Relaxed structures from a DFT study of these cases:
- the O-O pair (interstitial O) in Ru (P63/mmc); 96-site supercell
- interstitial O in Ru (P63/mmc); 96-site supercell

They can include metastable forms, forms that only their symmetry keeps from distorting, and reference structures, such as a clean host or a free molecule. Many lattices were held, and may come from another functional. Learned potentials proposed many of the starting structures, and made any amorphous part.

A supercell with interstitial O and interstitial O (2 O and 96 Ru atoms), relaxed in r2SCAN:
98
Lattice="10.8325 0 0 -5.4162 9.3812 0 0 0 12.8055" pbc="T T T"
Ru 2.688 1.587 1.024
Ru 5.45 1.588 1.026
Ru -2.712 6.213 1.026
Ru 0.002 6.228 1.036
Ru -4.092 8.605 1.024
Ru -1.349 8.596 1.026
Ru 1.378 8.611 1.036
Ru -0.011 1.57 1.059
Ru 8.118 1.568 1.053
Ru -1.362 3.912 1.053
Ru 1.352 3.918 1.054
Ru 4.07 3.924 1.052
Ru 6.77 3.909 1.053
Ru 5.407 6.24 1.052
Ru 2.713 6.251 1.059
Ru 4.053 8.596 1.054
Ru 4.071 0.961 3.042
Ru -2.859 7.721 3.042
Ru 0.152 7.73 3.077
Ru 1.35 0.784 3.151
Ru 6.77 0.785 3.195
Ru 9.446 0.766 3.168
Ru 5.432 3.133 3.187
Ru 8.113 3.133 3.195
Ru -0.002 3.163 3.168
Ru 2.705 3.153 3.162
Ru -1.357 5.471 3.195
Ru 1.343 5.47 3.19
Ru 4.058 5.475 3.198
Ru 6.773 5.456 3.187
Ru 2.705 7.828 3.19
Ru 5.392 7.807 3.162
O -1.364 8.605 3.847
Ru -0.155 1.653 5.206
Ru 2.868 1.669 5.224
Ru -4.074 8.408 5.224
Ru 8.118 1.553 5.329
Ru -1.348 3.92 5.329
Ru 1.359 3.916 5.328
Ru 4.06 3.917 5.325
Ru 6.77 3.909 5.333
Ru 2.704 6.257 5.333
Ru 5.409 6.252 5.325
Ru 4.059 8.592 5.328
Ru 5.41 1.565 5.353
Ru -2.712 6.259 5.353
Ru 0.003 6.251 5.361
Ru 1.358 8.598 5.361
Ru -1.351 8.598 5.727
O 1.361 0.778 5.978
Ru 6.779 0.787 7.475
Ru 9.474 0.79 7.487
Ru -0.009 3.127 7.487
Ru 2.719 3.122 7.496
Ru 5.417 3.125 7.466
Ru 8.133 3.122 7.461
Ru -1.355 5.462 7.475
Ru 1.356 5.466 7.47
Ru 4.066 5.47 7.457
Ru 6.772 5.473 7.466
Ru 2.715 7.819 7.47
Ru 5.426 7.811 7.496
Ru 4.066 0.856 7.57
Ru -2.77 7.777 7.57
Ru 0.065 7.78 7.556
Ru 1.347 0.786 7.856
Ru 5.43 1.569 9.619
Ru 8.129 1.562 9.606
Ru -1.351 3.906 9.606
Ru 1.355 3.915 9.611
Ru 4.064 3.912 9.597
Ru 6.774 3.907 9.59
Ru -2.706 6.239 9.619
Ru 0.006 6.237 9.617
Ru 2.711 6.252 9.592
Ru 5.415 6.251 9.597
Ru -1.344 8.594 9.626
Ru 1.372 8.603 9.617
Ru 4.058 8.595 9.611
Ru -0.063 1.6 9.686
Ru 2.763 1.605 9.695
Ru -4.07 8.531 9.695
Ru 1.348 0.785 11.738
Ru 6.779 0.783 11.729
Ru 9.467 0.777 11.748
Ru -0.001 3.14 11.748
Ru 5.421 3.137 11.722
Ru 8.125 3.127 11.728
Ru 2.711 3.151 11.744
Ru -1.351 5.465 11.729
Ru 1.363 5.471 11.734
Ru 4.063 5.472 11.729
Ru 6.764 5.463 11.722
Ru 0.013 7.81 11.739
Ru 2.714 7.81 11.734
Ru 5.397 7.803 11.744
Ru 4.077 0.783 11.751
Ru -2.702 7.804 11.751
